Relaxed crystal structures

Sc4GeAs3 (Pm-3m), relaxed in r2SCAN:
{"group": "Pm-3m", "cell": {"a": 5.486}, "sites": [["Ge", "1a", 0, 0, 0], ["As", "3c", 0, 0.5, 0.5], ["Sc", "1b", 0.5, 0.5, 0.5], ["Sc", "3d", 0.5, 0, 0]]}

Ni2GaAs (Pmn21), no spin, relaxed in r2SCAN:
{"group": "Pmn2_1", "cell": {"a": 3.445, "b": 5.353, "c": 5.808}, "sites": [["Ni", "2a", 0, 0.7452, 0.205], ["Ni", "2a", 0, 0.2678, 0.3217], ["Ga", "2a", 0, 0.9493, 0.6049], ["As", "2a", 0, 0.4309, 0.934]]}

Th4GeAs3 (Pm-3m), relaxed in PBEsol:
{"group": "Pm-3m", "cell": {"a": 5.963}, "sites": [["Ge", "1a", 0, 0, 0], ["As", "3c", 0, 0.5, 0.5], ["Th", "1b", 0.5, 0.5, 0.5], ["Th", "3d", 0.5, 0, 0]]}

ZrGeAs (P4/nmm), relaxed in PBEsol:
{"group": "P4/nmm", "origin": 2, "cell": {"a": 3.654, "c": 8.259}, "sites": [["Zr", "2c", 0.25, 0.25, 0.2697], ["Ge", "2a", 0.75, 0.25, 0], ["As", "2c", 0.25, 0.25, 0.6173]]}

Ta2CAs (P63/mmc), relaxed in PBEsol:
{"group": "P6_3/mmc", "cell": {"a": 3.301, "c": 11.819}, "sites": [["C", "2a", 0, 0, 0], ["As", "2d", "1/3", "2/3", 0.75], ["Ta", "4f", "1/3", "2/3", 0.0942]]}

Ta3CAs2 (P63/mmc), relaxed in PBEsol:
{"group": "P6_3/mmc", "cell": {"a": 3.331, "c": 18.651}, "sites": [["C", "2a", 0, 0, 0], ["Ta", "4f", "1/3", "2/3", 0.0591], ["Ta", "2c", "1/3", "2/3", 0.25], ["As", "4f", "1/3", "2/3", 0.658]]}
